Relaxed structures from a DFT study of gaseous Zr(SiH3)Cl3; name: trichloro(silyl)zirconium

They can include metastable forms and fragments. An ion may have rearranged or come apart. Learned potentials proposed many of the starting structures.

The cation of Zr(SiH3)Cl3 (3 Cl, 3 H, 1 Si and 1 Zr atoms, charge +1, doublet), relaxed in ωB97X-D3(BJ):
8
pbc="F F F"
Zr -0.948 -0.97 -0.871
Si 0.766 0.783 0.705
H 1.502 -0.235 1.472
H 1.478 1.456 -0.394
H -0.275 1.548 1.411
Cl -1.723 -1.705 1.146
Cl -1.795 0.952 -1.764
Cl 0.995 -1.829 -1.705

The anion of Zr(SiH3)Cl3 (3 Cl, 3 H, 1 Si and 1 Zr atoms, charge -1, doublet), relaxed in ωB97X-D3(BJ):
8
pbc="F F F"
Zr -0.174 0.96 0.965
Si 0.088 -0.924 -0.955
H -1.091 -1.256 -1.836
H 0.494 -2.28 -0.442
H 1.163 -0.616 -1.965
Cl -0.496 2.888 -0.447
Cl 1.816 1.349 2.303
Cl -1.801 -0.121 2.378

The neutral form of Zr(SiH3)Cl2 (2 Cl, 3 H, 1 Si and 1 Zr atoms, doublet), relaxed in ωB97X-D3(BJ):
7
pbc="F F F"
Zr 0.122 0.097 1.513
Si -0.06 0.019 -1.224
H 0.887 -0.96 -1.827
H -1.429 -0.346 -1.684
H 0.255 1.348 -1.829
Cl -1.859 0.614 2.627
Cl 2.084 -0.772 2.424

The cation of Zr(SiH3)Cl2 (2 Cl, 3 H, 1 Si and 1 Zr atoms, charge +1, singlet), relaxed in ωB97X-D3(BJ):
7
pbc="F F F"
Zr 0.543 0.439 1.175
Si -0.503 -0.265 -1.021
H 0.189 -0.092 -2.313
H -1.918 -0.666 -1.133
H -0.547 1.249 -0.368
Cl -0.53 -0.773 2.758
Cl 2.766 0.108 0.902

The anion of Zr(SiH3)Cl2 (2 Cl, 3 H, 1 Si and 1 Zr atoms, charge -1, triplet), relaxed in ωB97X-D3(BJ):
7
pbc="F F F"
Zr 0.068 -0.033 1.581
Si -0.074 0.036 -1.155
H 1.129 -0.622 -1.793
H -1.207 -0.677 -1.86
H -0.095 1.367 -1.872
Cl -1.903 0.958 2.597
Cl 2.082 -1.029 2.502
